Relaxed structures from a DFT study of these cases:
- tetrakis(dimethylamido)hafnium adsorbed on a full inhibitor layer of 3-hexyne (bound by hexyne + H* → C6H11*; 2.8 per nm²) on Cu2O(100) with 5.6 bridging OH per nm² (a model of copper's native oxide)
- the reaction O-H* + Hf(NMe2)4 → O-Hf(NMe2)3* + HNMe2 (Hf(NMe2)4 = tetrakis(dimethylamido)hafnium) at a full inhibitor layer of 3-hexyne (bound by hexyne + H* → C6H11*; 2.8 per nm²) on Cu2O(100) with 5.6 bridging OH per nm² (a model of copper's native oxide)
- the reaction Hf(NMe2)4 → Hf(NMe2)3* + NMe2* (Hf(NMe2)4 = tetrakis(dimethylamido)hafnium) at a full inhibitor layer of 3-hexyne (bound by hexyne + H* → C6H11*; 2.8 per nm²) on Cu2O(100) with 5.6 bridging OH per nm² (a model of copper's native oxide)
- the reaction O-[C6H11]* + Hf(NMe2)4 → O-Hf(NMe2)3* + [C6H11]NMe2 (Hf(NMe2)4 = tetrakis(dimethylamido)hafnium) at a full inhibitor layer of 3-hexyne (bound by hexyne + H* → C6H11*; 2.8 per nm²) on Cu2O(100) with 5.6 bridging OH per nm² (a model of copper's native oxide)
- tetrakis(dimethylamido)hafnium adsorbed on a full inhibitor layer of 3-hexyne (bound by hexyne + H* → C6H11*; 2.8 per nm²), less one molecule per cell, on Cu2O(100) with 5.6 bridging OH per nm² (a model of copper's native oxide)
- the reaction O-H* + Hf(NMe2)4 → O-Hf(NMe2)3* + HNMe2 (Hf(NMe2)4 = tetrakis(dimethylamido)hafnium) at a full inhibitor layer of 3-hexyne (bound by hexyne + H* → C6H11*; 2.8 per nm²), less one molecule per cell, on Cu2O(100) with 5.6 bridging OH per nm² (a model of copper's native oxide)
- the reaction Hf(NMe2)4 → Hf(NMe2)3* + NMe2* (Hf(NMe2)4 = tetrakis(dimethylamido)hafnium) at a full inhibitor layer of 3-hexyne (bound by hexyne + H* → C6H11*; 2.8 per nm²), less one molecule per cell, on Cu2O(100) with 5.6 bridging OH per nm² (a model of copper's native oxide)
- the reaction O-[C6H11]* + Hf(NMe2)4 → O-Hf(NMe2)3* + [C6H11]NMe2 (Hf(NMe2)4 = tetrakis(dimethylamido)hafnium) at a full inhibitor layer of 3-hexyne (bound by hexyne + H* → C6H11*; 2.8 per nm²), less one molecule per cell, on Cu2O(100) with 5.6 bridging OH per nm² (a model of copper's native oxide)

They can include metastable forms and reference structures, such as a clean host or a free molecule. Learned potentials proposed many of the starting structures, and made any amorphous part.

A slab (C26Cu64H70HfN4O40), relaxed in r2SCAN+rVV10 with the first 56 atoms held:
205
Lattice="11.9648 0 0 0 11.9648 0 0 0 30" pbc="T T F"
H 2.984 0.804 6.008
H 8.967 0.816 6.012
H 5.975 3.802 6.002
H 11.955 3.81 6.005
H 2.991 6.791 6.003
H 8.97 6.787 6
H 5.982 9.79 6.003
H 11.963 9.783 6.015
O 5.976 2.989 6.521
O 11.957 2.994 6.521
O 2.989 5.976 6.522
O 8.971 5.975 6.521
O 5.98 8.975 6.521
O 11.962 8.967 6.53
O 2.984 11.954 6.526
O 8.966 11.963 6.525
Cu 1.565 0.014 7.71
Cu 4.402 0.014 7.711
Cu 7.549 0.019 7.712
Cu 10.384 0.017 7.71
Cu 1.411 3.013 7.706
Cu 4.558 3.011 7.706
Cu 7.394 3.013 7.707
Cu 10.54 3.014 7.707
Cu 1.57 6.001 7.707
Cu 4.406 5.999 7.709
Cu 7.552 5.999 7.706
Cu 10.388 6.001 7.708
Cu 1.416 8.988 7.714
Cu 4.563 8.997 7.707
Cu 7.397 8.995 7.708
Cu 10.542 8.988 7.713
O 5.975 0.001 8.656
O 2.984 2.989 8.651
O 8.967 2.991 8.653
O 5.98 5.982 8.652
O 11.962 5.983 8.652
O 2.992 8.972 8.655
O 8.968 8.971 8.656
O 11.957 11.963 8.655
Cu 2.983 1.487 9.713
Cu 5.978 1.505 9.71
Cu 8.969 1.488 9.714
Cu 11.959 1.503 9.708
Cu 2.985 4.491 9.708
Cu 5.98 4.481 9.716
Cu 8.97 4.493 9.71
Cu 11.96 4.482 9.714
Cu 2.989 7.469 9.715
Cu 5.978 7.486 9.708
Cu 8.969 7.469 9.718
Cu 11.961 7.485 9.71
Cu 2.986 10.476 9.71
Cu 5.977 10.463 9.717
Cu 8.969 10.476 9.71
Cu 11.958 10.46 9.715
O 2.932 0.001 10.809
O 6.002 2.989 10.779
O 11.963 2.988 10.781
O 2.965 5.981 10.786
O 8.998 5.978 10.795
O 0.106 8.967 10.793
O 5.911 8.967 10.793
O 8.974 11.963 10.784
Cu 1.506 3.01 11.825
Cu 7.509 2.991 11.829
Cu 7.479 5.982 11.841
Cu 7.463 8.94 11.787
Cu 10.564 8.929 11.844
Cu 4.448 11.931 11.836
Cu 7.455 11.919 11.823
Cu 4.525 2.959 11.861
Cu 10.476 2.974 11.855
Cu 1.509 5.941 11.901
Cu 4.439 6 11.876
Cu 10.492 5.961 11.879
Cu 4.459 9.014 11.933
Cu 10.463 11.906 11.862
Cu 1.455 11.956 11.902
Cu 1.532 9.043 11.959
O 9 8.94 12.797
O 3.012 3.031 12.883
O 8.985 2.992 12.921
O 5.96 5.969 12.891
O 5.949 11.892 12.881
O 0.02 5.896 12.967
O 11.93 11.853 12.969
O 3.002 9.126 13.062
Cu 8.917 10.531 13.73
Cu 8.942 1.389 13.826
Cu 6.174 1.524 13.758
Cu 6.118 4.388 13.803
Cu 2.99 4.6 13.84
Cu 8.969 7.393 13.794
Cu 0.163 7.525 13.829
Cu 6.135 10.312 13.829
Cu 11.672 1.493 13.862
Cu 11.813 4.321 13.908
Cu 8.996 4.57 13.863
Cu 2.927 7.488 13.897
Cu 6.186 7.496 13.871
Cu 11.867 10.273 13.915
Cu 2.391 1.763 14.037
Cu 3.509 10.447 14.284
O 6.212 2.937 14.946
O 2.953 6.015 15.05
O 8.932 6.007 15.017
O 6.469 8.915 15.013
O 8.8 11.906 14.973
H 4.279 0.646 15.137
O 11.501 2.911 15.07
O 0.187 8.886 15.124
O 1.783 0.728 15.436
H 7.067 2.949 15.398
H 9.672 9.459 15.546
H 9.734 6.064 15.553
H 9.55 11.879 15.581
H 0.242 2.799 15.721
H 5.803 8.874 15.711
C 3.936 11.732 15.706
H 4.439 4.056 15.91
C 2.558 11.861 16.037
H 11.939 5.764 16.152
C 3.72 6.026 16.182
H 3.772 8.1 16.228
C 11.396 8.51 16.213
H 5.911 11.128 16.262
C 10.111 8.863 16.35
H 1.965 3.962 16.511
H 11.816 11.416 16.617
H 7.703 1.651 16.745
C 4.007 4.658 16.719
C 4.112 7.189 16.732
C 4.955 11.325 16.759
H 9.404 2.141 16.866
H 1.917 10.007 16.855
H 7.211 4.281 16.971
H 1.264 7.75 16.971
H 8.962 4.476 17.129
C 11.762 6.185 17.149
H 7.906 10.251 17.136
C 0.198 7.66 17.193
H 8.448 7.806 17.15
C 1.917 11.061 17.15
H 5.414 1.406 17.294
C 2.765 3.947 17.258
H 4.669 10.389 17.253
H 10.706 6.058 17.403
C 8.508 1.889 17.459
H 2.99 2.904 17.492
H 4.773 4.711 17.495
C 9.191 8.544 17.483
C 0.503 11.51 17.488
C 8.046 4.239 17.689
C 5.172 0.465 17.797
H 0.484 0.588 17.81
H 0.379 5.595 17.859
H 5.688 8.096 17.851
H 8.707 0.968 18.013
C 4.87 7.379 18.008
C 8.453 9.795 17.964
H 2.563 11.123 18.032
H 2.392 4.434 18.162
H 0.044 8.044 18.207
H 5.354 6.448 18.315
H 9.737 8.085 18.314
H 9.158 10.538 18.346
H 0.089 10.892 18.286
H 4.274 0.631 18.4
N 8.159 2.96 18.362
H 7.881 5.051 18.41
H 5.996 0.225 18.474
H 7.74 9.563 18.76
H 3.474 8.817 18.853
C 3.981 7.893 19.144
H 10.502 4.505 19.433
H 3.208 7.159 19.387
H 5.093 2.875 19.465
H 4.484 4.511 19.756
H 4.561 8.096 20.048
C 4.943 3.635 20.241
Hf 7.89 2.953 20.372
C 10.628 4.531 20.517
H 9.039 11.299 20.665
H 11.588 4.046 20.755
H 10.715 5.585 20.825
H 6.54 11.3 20.773
N 6.196 3.974 20.882
H 9.898 0.851 20.984
N 7.802 1.018 21.009
H 4.204 3.239 20.956
H 5.717 0.848 21.189
N 9.52 3.869 21.164
C 9.015 0.263 21.253
H 5.675 5.98 21.31
C 6.622 0.261 21.365
C 6.043 5.071 21.812
H 6.999 5.315 22.281
H 9.114 11.945 22.313
H 6.63 11.931 22.426
C 9.653 3.838 22.607
H 5.325 4.833 22.612
H 10.573 3.323 22.922
H 9.674 4.848 23.043
H 8.811 3.304 23.063

A slab (C26Cu64H70HfN4O40), relaxed in r2SCAN+rVV10 with the first 56 atoms held:
205
Lattice="11.9648 0 0 0 11.9648 0 0 0 30" pbc="T T F"
H 2.984 0.804 6.008
H 8.967 0.816 6.012
H 5.975 3.802 6.002
H 11.955 3.81 6.005
H 2.991 6.791 6.003
H 8.97 6.787 6
H 5.982 9.79 6.003
H 11.963 9.783 6.015
O 5.976 2.989 6.521
O 11.957 2.994 6.521
O 2.989 5.976 6.522
O 8.971 5.975 6.521
O 5.98 8.975 6.521
O 11.962 8.967 6.53
O 2.984 11.954 6.526
O 8.966 11.963 6.525
Cu 1.565 0.014 7.71
Cu 4.402 0.014 7.711
Cu 7.549 0.019 7.712
Cu 10.384 0.017 7.71
Cu 1.411 3.013 7.706
Cu 4.558 3.011 7.706
Cu 7.394 3.013 7.707
Cu 10.54 3.014 7.707
Cu 1.57 6.001 7.707
Cu 4.406 5.999 7.709
Cu 7.552 5.999 7.706
Cu 10.388 6.001 7.708
Cu 1.416 8.988 7.714
Cu 4.563 8.997 7.707
Cu 7.397 8.995 7.708
Cu 10.542 8.988 7.713
O 5.975 0.001 8.656
O 2.984 2.989 8.651
O 8.967 2.991 8.653
O 5.98 5.982 8.652
O 11.962 5.983 8.652
O 2.992 8.972 8.655
O 8.968 8.971 8.656
O 11.957 11.963 8.655
Cu 2.983 1.487 9.713
Cu 5.978 1.505 9.71
Cu 8.969 1.488 9.714
Cu 11.959 1.503 9.708
Cu 2.985 4.491 9.708
Cu 5.98 4.481 9.716
Cu 8.97 4.493 9.71
Cu 11.96 4.482 9.714
Cu 2.989 7.469 9.715
Cu 5.978 7.486 9.708
Cu 8.969 7.469 9.718
Cu 11.961 7.485 9.71
Cu 2.986 10.476 9.71
Cu 5.977 10.463 9.717
Cu 8.969 10.476 9.71
Cu 11.958 10.46 9.715
O 8.967 -0.001 10.779
O 0.038 2.989 10.781
O 5.976 2.991 10.787
O 2.98 5.979 10.783
O 8.937 5.979 10.793
O 0.098 8.966 10.794
O 5.942 8.968 10.796
O 2.935 11.963 10.809
Cu 7.494 3.008 11.829
Cu 10.502 2.991 11.835
Cu 10.558 8.941 11.849
Cu 7.492 8.958 11.797
Cu 4.444 11.958 11.849
Cu 7.456 11.962 11.823
Cu 4.511 2.94 11.891
Cu 1.53 2.97 11.855
Cu 1.507 5.949 11.872
Cu 4.431 5.994 11.901
Cu 7.431 5.985 11.86
Cu 10.443 5.974 11.855
Cu 4.483 9.017 11.927
Cu 1.535 9.05 11.948
Cu 1.445 11.938 11.886
Cu 10.454 11.91 11.852
O 9.014 8.976 12.834
O 5.956 0.008 12.882
O 3.015 2.934 12.948
O 9.002 3.026 12.885
O 11.959 5.925 12.901
O 5.931 5.979 12.942
O 3.014 9.122 13.041
O 11.917 11.842 12.955
Cu 8.97 1.44 13.82
Cu 11.744 1.501 13.828
Cu 6.198 1.592 13.785
Cu 11.902 4.352 13.849
Cu 2.924 4.553 13.821
Cu 8.95 4.598 13.837
Cu 8.955 7.421 13.821
Cu 0.116 7.521 13.812
Cu 2.898 7.469 13.846
Cu 6.217 10.377 13.79
Cu 8.951 10.582 13.758
Cu 6.116 4.402 13.857
Cu 6.22 7.528 13.878
Cu 11.833 10.281 13.929
Cu 2.444 1.533 13.984
Cu 3.67 10.393 14.249
O 8.859 0.015 14.995
O 11.713 2.935 15.022
O 6.202 2.967 15.02
O 2.907 5.999 15.005
O 8.821 6.012 15.015
O 6.623 8.975 14.952
H 4.395 0.623 15.139
O 0.119 8.864 15.113
O 1.877 0.369 15.308
H 7.037 2.983 15.505
H 9.636 0.003 15.57
H 0.529 2.838 15.585
H 9.571 6.032 15.622
H 6.036 8.986 15.718
H 9.681 9.621 15.668
C 4.129 11.672 15.687
H 4.284 3.953 15.911
C 2.737 11.587 15.934
H 11.544 5.675 16.107
C 3.742 5.998 16.088
H 3.973 8.062 16.053
C 11.342 8.495 16.213
H 6.151 11.27 16.239
H 9.59 3.451 16.295
C 10.103 8.958 16.424
H 1.739 9.793 16.456
H 1.822 4.155 16.565
C 4.269 7.14 16.561
H 8.324 2.299 16.745
C 3.929 4.639 16.69
C 5.169 11.303 16.725
H 1.148 7.488 16.822
C 2.147 10.665 16.975
C 8.893 3.179 17.103
C 11.475 6.116 17.11
C 0.097 7.528 17.123
H 4.994 10.299 17.13
H 0.214 11.618 17.112
H 8.437 7.923 17.244
H 8.2 4.01 17.259
C 2.634 4.096 17.295
H 7.983 10.404 17.331
H 11.293 1.975 17.418
H 4.713 4.666 17.449
H 10.429 6.111 17.43
H 5.431 1.353 17.473
H 2.753 3.053 17.6
H 5.872 8.077 17.616
C 9.208 8.635 17.575
H 2.938 10.303 17.634
H 9.983 0.841 17.804
H 0.053 5.453 17.785
C 5.147 7.267 17.769
C 1.031 11.331 17.773
C 5.221 0.353 17.866
H 5.754 6.365 17.89
H 0.072 7.917 18.148
C 8.517 9.881 18.128
C 10.505 1.749 18.15
H 2.336 4.683 18.165
H 1.386 0.265 18.283
N 9.592 2.86 18.325
H 4.267 0.397 18.399
H 9.766 8.136 18.372
H 0.636 10.642 18.522
H 6.002 0.095 18.585
H 9.246 10.576 18.551
H 7.797 9.625 18.912
H 3.766 8.447 18.965
H 10.996 1.49 19.098
C 4.372 7.542 19.06
H 3.692 6.716 19.28
H 0.522 3.673 19.442
H 7.596 6.752 19.378
H 5.85 4.919 19.709
H 7.609 1.24 19.804
H 5.044 7.67 19.912
H 9.182 6.505 20.12
Hf 9.393 3.506 20.237
H 0.911 5.244 20.163
C 8.114 6.295 20.235
N 7.88 4.868 20.311
C 0.511 4.239 20.377
C 6.485 4.557 20.532
H 6.336 3.477 20.617
H 8.349 11.886 20.718
C 7.925 0.933 20.806
N 11.14 4.298 20.917
H 1.215 3.756 21.072
H 7.767 6.816 21.142
N 8.882 1.875 21.349
H 7.021 0.856 21.431
H 6.105 5.019 21.457
H 11.433 6.077 22.033
C 11.08 5.042 22.159
H 10.051 5.093 22.533
H 9.856 0.484 22.611
C 9.364 1.468 22.649
H 11.694 4.579 22.947
H 10.091 2.187 23.033
H 8.546 1.391 23.382

A slab (C26Cu64H70HfN4O40), relaxed in r2SCAN+rVV10 with the first 56 atoms held:
205
Lattice="11.9648 0 0 0 11.9648 0 0 0 30" pbc="T T F"
H 2.984 0.804 6.008
H 8.967 0.816 6.012
H 5.975 3.802 6.002
H 11.955 3.81 6.005
H 2.991 6.791 6.003
H 8.97 6.787 6
H 5.982 9.79 6.003
H 11.963 9.783 6.015
O 5.976 2.989 6.521
O 11.957 2.994 6.521
O 2.989 5.976 6.522
O 8.971 5.975 6.521
O 5.98 8.975 6.521
O 11.962 8.967 6.53
O 2.984 11.954 6.526
O 8.966 11.963 6.525
Cu 1.565 0.014 7.71
Cu 4.402 0.014 7.711
Cu 7.549 0.019 7.712
Cu 10.384 0.017 7.71
Cu 1.411 3.013 7.706
Cu 4.558 3.011 7.706
Cu 7.394 3.013 7.707
Cu 10.54 3.014 7.707
Cu 1.57 6.001 7.707
Cu 4.406 5.999 7.709
Cu 7.552 5.999 7.706
Cu 10.388 6.001 7.708
Cu 1.416 8.988 7.714
Cu 4.563 8.997 7.707
Cu 7.397 8.995 7.708
Cu 10.542 8.988 7.713
O 5.975 0.001 8.656
O 2.984 2.989 8.651
O 8.967 2.991 8.653
O 5.98 5.982 8.652
O 11.962 5.983 8.652
O 2.992 8.972 8.655
O 8.968 8.971 8.656
O 11.957 11.963 8.655
Cu 2.983 1.487 9.713
Cu 5.978 1.505 9.71
Cu 8.969 1.488 9.714
Cu 11.959 1.503 9.708
Cu 2.985 4.491 9.708
Cu 5.98 4.481 9.716
Cu 8.97 4.493 9.71
Cu 11.96 4.482 9.714
Cu 2.989 7.469 9.715
Cu 5.978 7.486 9.708
Cu 8.969 7.469 9.718
Cu 11.961 7.485 9.71
Cu 2.986 10.476 9.71
Cu 5.977 10.463 9.717
Cu 8.969 10.476 9.71
Cu 11.958 10.46 9.715
O 2.937 0.001 10.809
O 0.033 2.988 10.782
O 5.969 2.99 10.784
O 2.953 5.982 10.781
O 8.988 5.98 10.794
O 0.062 8.965 10.797
O 5.955 8.967 10.796
O 8.976 11.962 10.781
Cu 7.488 2.998 11.822
Cu 10.498 2.981 11.837
Cu 7.466 5.963 11.83
Cu 7.492 8.953 11.82
Cu 7.465 11.947 11.824
Cu 4.457 11.953 11.833
Cu 4.503 2.939 11.89
Cu 1.523 2.993 11.858
Cu 1.499 5.925 11.893
Cu 10.475 5.948 11.881
Cu 4.434 5.981 11.854
Cu 10.54 8.937 11.877
Cu 4.474 9.043 11.901
Cu 1.507 9.069 11.934
Cu 10.457 11.907 11.863
Cu 1.455 11.957 11.899
O 3.008 2.985 12.949
O 8.992 3.02 12.88
O 5.947 5.919 12.874
O 9.005 8.962 12.88
O 5.962 11.95 12.877
O 0.008 5.855 12.953
O 2.996 9.192 13.003
O 11.925 11.851 12.961
Cu 8.92 1.427 13.803
Cu 6.184 1.575 13.775
Cu 6.075 4.36 13.832
Cu 3.051 4.593 13.838
Cu 8.908 4.587 13.84
Cu 0.119 7.457 13.846
Cu 2.961 7.544 13.815
Cu 6.13 7.475 13.815
Cu 6.131 10.347 13.789
Cu 8.922 10.542 13.828
Cu 11.683 1.487 13.861
Cu 11.811 4.291 13.907
Cu 8.905 7.412 13.859
Cu 11.879 10.282 13.922
Cu 2.375 1.648 14.029
Cu 3.567 10.48 14.236
O 6.405 8.909 14.933
O 8.789 0.017 15.001
O 6.162 2.943 15.02
O 8.722 5.993 15.027
O 3.024 6.076 14.963
H 4.31 0.704 15.08
O 11.542 2.889 15.085
O 0.164 8.845 15.082
O 1.807 0.532 15.393
H 7.002 2.976 15.495
H 9.551 0.064 15.592
H 5.751 8.865 15.642
H 0.309 2.789 15.707
H 9.438 5.996 15.674
C 4.053 11.765 15.654
H 11.371 5.824 15.983
H 10.131 10.13 15.988
C 2.674 11.733 15.981
H 4.551 4.223 16.091
H 6.095 11.339 16.112
H 2.019 3.99 16.238
C 3.68 6.155 16.155
H 3.656 8.236 16.168
H 9.069 3.467 16.257
C 11.521 8.632 16.296
H 1.533 10.061 16.594
C 5.138 11.392 16.644
C 3.985 7.344 16.708
H 1.207 7.376 16.749
C 10.496 9.391 16.701
C 3.947 4.825 16.782
H 8.283 2.016 16.934
C 11.383 6.198 17.016
C 2.663 4.069 17.121
H 7.207 4.898 17.087
C 0.181 7.521 17.1
H 7.84 9.833 17.146
H 4.973 10.394 17.063
C 2.11 10.859 17.071
C 8.948 2.864 17.176
H 5.396 1.452 17.346
H 8.084 8.103 17.308
H 9.938 2.451 17.391
H 10.353 6.315 17.37
H 0.36 0.106 17.452
H 2.886 3.057 17.469
H 11.845 5.42 17.627
H 2.922 10.383 17.625
H 6.402 3.462 17.744
H 4.54 4.958 17.687
C 5.259 0.453 17.768
C 8.265 9.065 17.796
H 2.101 4.589 17.899
C 7.155 4.233 17.966
C 9.763 9.308 18
C 1.192 11.639 18.01
C 4.624 7.542 18.051
H 0.247 7.829 18.148
H 5.174 8.49 18.055
H 5.38 6.773 18.234
N 8.442 3.647 18.279
H 6.113 0.235 18.414
H 4.357 0.471 18.387
H 1.727 0.488 18.506
H 0.516 3.028 18.539
H 10.188 8.526 18.634
H 9.889 10.25 18.553
H 7.729 9.081 18.748
H 6.783 4.822 18.81
H 0.782 10.979 18.777
H 2.853 8.317 19.051
C 3.617 7.552 19.206
H 11.306 1.969 19.331
H 3.105 6.589 19.274
H 9.065 6.436 19.431
C 0.039 2.8 19.503
H 0.83 5.399 19.645
Hf 9.286 3.77 20.135
N 11.314 3.938 20.077
H 7.512 6.95 20.095
H 7.006 1.778 20.152
H 0.822 2.419 20.177
H 4.108 7.748 20.163
H 7.908 0.273 20.398
C 8.509 6.571 20.37
C 0.248 4.991 20.486
C 7.668 1.252 20.845
H 11.653 5.817 20.931
H 9.02 7.364 20.938
N 8.861 2.032 21.106
N 8.432 5.327 21.109
H 0.975 4.636 21.233
H 10.066 0.365 21.614
H 7.103 1.057 21.769
C 9.759 1.346 22.011
H 6.639 5.789 22.127
H 10.663 1.937 22.178
C 7.669 5.455 22.327
H 7.619 4.495 22.844
H 9.29 1.165 22.989
H 8.118 6.188 23.012

A slab (C18Cu64H46O40), relaxed in r2SCAN+rVV10 with the first 56 atoms held:
168
Lattice="11.9648 0 0 0 11.9648 0 0 0 27.5" pbc="T T F"
H 2.984 0.804 6.008
H 8.967 0.816 6.012
H 5.975 3.802 6.002
H 11.955 3.81 6.005
H 2.991 6.791 6.003
H 8.97 6.787 6
H 5.982 9.79 6.003
H 11.963 9.783 6.015
O 5.976 2.989 6.521
O 11.957 2.994 6.521
O 2.989 5.976 6.522
O 8.971 5.975 6.521
O 5.98 8.975 6.521
O 11.962 8.967 6.53
O 2.984 11.954 6.526
O 8.966 11.963 6.525
Cu 1.565 0.014 7.71
Cu 4.402 0.014 7.711
Cu 7.549 0.019 7.711
Cu 10.384 0.017 7.71
Cu 1.411 3.013 7.706
Cu 4.558 3.011 7.706
Cu 7.394 3.013 7.707
Cu 10.54 3.014 7.707
Cu 1.57 6.001 7.706
Cu 4.406 5.999 7.708
Cu 7.552 5.999 7.706
Cu 10.388 6.001 7.708
Cu 1.416 8.988 7.714
Cu 4.563 8.997 7.706
Cu 7.397 8.995 7.708
Cu 10.542 8.988 7.713
O 5.975 0.001 8.656
O 2.984 2.989 8.651
O 8.967 2.991 8.653
O 5.98 5.982 8.652
O 11.962 5.983 8.652
O 2.992 8.972 8.655
O 8.968 8.971 8.656
O 11.957 11.963 8.655
Cu 2.983 1.487 9.713
Cu 5.978 1.505 9.71
Cu 8.969 1.488 9.714
Cu 11.959 1.503 9.708
Cu 2.985 4.491 9.708
Cu 5.98 4.481 9.716
Cu 8.97 4.493 9.71
Cu 11.96 4.482 9.714
Cu 2.989 7.469 9.715
Cu 5.978 7.486 9.708
Cu 8.969 7.469 9.718
Cu 11.961 7.485 9.71
Cu 2.986 10.476 9.71
Cu 5.977 10.463 9.717
Cu 8.969 10.476 9.71
Cu 11.958 10.46 9.715
O 0.011 2.99 10.779
O 5.996 2.989 10.785
O 2.962 5.98 10.781
O 8.959 5.979 10.794
O 0.079 8.969 10.794
O 5.959 8.967 10.795
O 2.947 11.963 10.81
O 8.953 11.962 10.785
Cu 1.504 2.98 11.844
Cu 7.501 2.993 11.836
Cu 10.477 2.997 11.835
Cu 7.446 5.952 11.848
Cu 7.496 8.936 11.815
Cu 7.446 11.946 11.842
Cu 1.45 0.006 11.882
Cu 4.523 2.931 11.874
Cu 1.491 5.96 11.872
Cu 4.427 5.953 11.874
Cu 10.453 5.986 11.87
Cu 10.553 8.938 11.872
Cu 4.487 9.017 11.904
Cu 1.528 9.055 11.932
Cu 10.442 11.924 11.862
Cu 4.458 11.954 11.851
O 3.01 2.954 12.902
O 8.99 3.024 12.907
O 5.931 5.888 12.909
O 11.96 5.961 12.925
O 9.01 8.931 12.864
O 5.95 11.948 12.917
O 3.018 9.121 13.013
O 11.921 11.903 12.953
Cu 8.891 10.553 13.748
Cu 8.951 1.431 13.83
Cu 6.229 1.558 13.827
Cu 2.927 4.559 13.789
Cu 6.136 7.453 13.833
Cu 0.171 7.564 13.817
Cu 6.144 10.323 13.798
Cu 11.709 1.534 13.872
Cu 6.162 4.344 13.873
Cu 11.823 4.384 13.858
Cu 8.944 4.595 13.866
Cu 8.949 7.388 13.866
Cu 2.937 7.496 13.867
Cu 11.921 10.329 13.903
Cu 2.436 1.619 14.005
Cu 3.571 10.367 14.287
O 6.474 2.942 15.039
O 11.657 2.975 15.047
O 2.913 5.997 14.972
O 6.407 8.881 14.963
O 8.779 11.955 14.976
O 8.905 5.989 15.082
O 0.246 8.929 15.094
H 4.379 0.526 15.163
O 1.851 0.52 15.357
H 10.797 3.047 15.48
H 8.043 5.998 15.52
H 5.711 8.863 15.633
H 9.809 9.713 15.585
H 9.521 11.908 15.592
H 5.824 2.9 15.75
C 4.029 11.616 15.734
H 4.228 4.023 15.822
H 0.011 5.828 15.981
C 2.637 11.706 16.011
C 3.538 5.959 16.182
C 11.448 8.597 16.195
H 3.62 8.03 16.346
H 5.982 10.969 16.327
H 1.77 3.808 16.383
C 10.21 9.07 16.371
C 3.796 4.565 16.677
H 1.783 9.904 16.737
C 3.852 7.085 16.844
C 5.018 11.184 16.8
H 11.914 11.587 16.782
C 11.697 6.204 16.973
H 1.256 7.726 16.979
C 2.551 3.814 17.147
H 10.614 6.109 17.06
C 0.177 7.657 17.14
C 1.977 10.912 17.117
H 8.493 8.116 17.171
H 4.696 10.25 17.274
H 8.103 10.583 17.271
H 5.637 1.203 17.396
H 2.797 2.773 17.371
H 4.555 4.583 17.462
C 9.291 8.787 17.512
C 0.673 11.537 17.596
H 0.211 5.561 17.712
H 6.482 6.631 17.663
H 6.195 8.366 17.709
C 5.234 0.298 17.86
H 2.68 10.797 17.946
H 0.833 0.588 17.962
H 2.143 4.273 18.05
C 8.654 10.065 18.06
C 4.452 7.157 18.215
C 5.958 7.422 18.206
H 11.947 7.98 18.168
H 9.817 8.255 18.31
H 4.298 0.566 18.357
H 9.417 10.75 18.438
H 0.24 10.937 18.398
H 5.948 11.94 18.62
H 4.249 6.236 18.767
H 3.953 7.955 18.778
H 7.958 9.848 18.873
H 6.368 7.472 19.218
